Relaxed crystal structures

LiMgTi4Si4 (P4/m), no spin, relaxed in r2SCAN:
{"group": "P4/m", "cell": {"a": 6.593, "c": 3.548}, "sites": [["Li", "1a", 0, 0, 0], ["Mg", "1c", 0.5, 0.5, 0], ["Ti", "4k", 0.1681, 0.6733, 0.5], ["Si", "4j", 0.3683, 0.8786, 0]]}

Li2TcSi3 (P63/mmc), relaxed in r2SCAN:
{"group": "P6_3/mmc", "cell": {"a": 5.073, "c": 7.896}, "sites": [["Tc", "2a", 0, 0, 0], ["Si", "6h", 0.1669, 0.3338, 0.25], ["Li", "4f", "1/3", "2/3", 0.5429]]}

Li4MoPdSi2 (P-4m2), relaxed in PBEsol:
{"group": "P-4m2", "cell": {"a": 4.277, "c": 5.949}, "sites": [["Mo", "1a", 0, 0, 0], ["Pd", "1b", 0.5, 0.5, 0], ["Li", "1c", 0.5, 0.5, 0.5], ["Li", "1d", 0, 0, 0.5], ["Si", "2g", 0, 0.5, 0.213], ["Li", "2g", 0, 0.5, 0.7364]]}

LiSc2MoSi2 (P21/m), relaxed in r2SCAN:
{"group": "P2_1/m", "cell": {"a": 6.995, "b": 3.601, "c": 8.202, "beta": 88.91}, "sites": [["Sc", "2e", 0.0415, 0.25, 0.6716], ["Sc", "2e", 0.5512, 0.25, 0.8383], ["Mo", "2e", 0.1267, 0.25, 0.0611], ["Li", "2e", 0.6237, 0.25, 0.4417], ["Si", "2e", 0.7567, 0.25, 0.1313], ["Si", "2e", 0.246, 0.25, 0.3657]]}

Li3Ru2CuSi2 (R-3m), relaxed in PBEsol:
{"group": "R-3m", "cell": {"a": 4.076, "c": 20.965}, "sites": [["Cu", "3a", 0, 0, 0], ["Ru", "6c", 0, 0, 0.1192], ["Si", "6c", 0, 0, 0.2351], ["Li", "6c", 0, 0, 0.3767], ["Li", "3b", 0, 0, 0.5]]}

Li3PdSi2 (I41/amd), relaxed in r2SCAN:
{"group": "I4_1/amd", "origin": 1, "cell": {"a": 4.112, "c": 18.363}, "sites": [["Pd", "4a", 0, 0, 0], ["Si", "8e", 0, 0, 0.3306], ["Li", "4b", 0, 0, 0.5], ["Li", "8e", 0, 0, 0.1659]]}

Li4MoPdSi2 (R3m), relaxed in r2SCAN:
{"group": "R3m", "cell": {"a": 4.225, "c": 21.386}, "sites": [["Li", "3a", 0, 0, 0], ["Mo", "3a", 0, 0, 0.129], ["Si", "3a", 0, 0, 0.2454], ["Li", "3a", 0, 0, 0.3847], ["Li", "3a", 0, 0, 0.5148], ["Li", "3a", 0, 0, 0.6289], ["Si", "3a", 0, 0, 0.7642], ["Pd", "3a", 0, 0, 0.8815]]}

Li4TcRhSi2 (R3m), relaxed in r2SCAN:
{"group": "R3m", "cell": {"a": 4.159, "c": 21.246}, "sites": [["Li", "3a", 0, 0, 0], ["Tc", "3a", 0, 0, 0.1229], ["Si", "3a", 0, 0, 0.2351], ["Li", "3a", 0, 0, 0.3838], ["Li", "3a", 0, 0, 0.5039], ["Li", "3a", 0, 0, 0.619], ["Si", "3a", 0, 0, 0.7646], ["Rh", "3a", 0, 0, 0.8809]]}

Li4ReRhSi2 (R3m), relaxed in r2SCAN:
{"group": "R3m", "cell": {"a": 4.17, "c": 21.259}, "sites": [["Li", "3a", 0, 0, 0], ["Re", "3a", 0, 0, 0.1232], ["Si", "3a", 0, 0, 0.2361], ["Li", "3a", 0, 0, 0.3859], ["Li", "3a", 0, 0, 0.5063], ["Li", "3a", 0, 0, 0.62], ["Si", "3a", 0, 0, 0.7659], ["Rh", "3a", 0, 0, 0.8815]]}
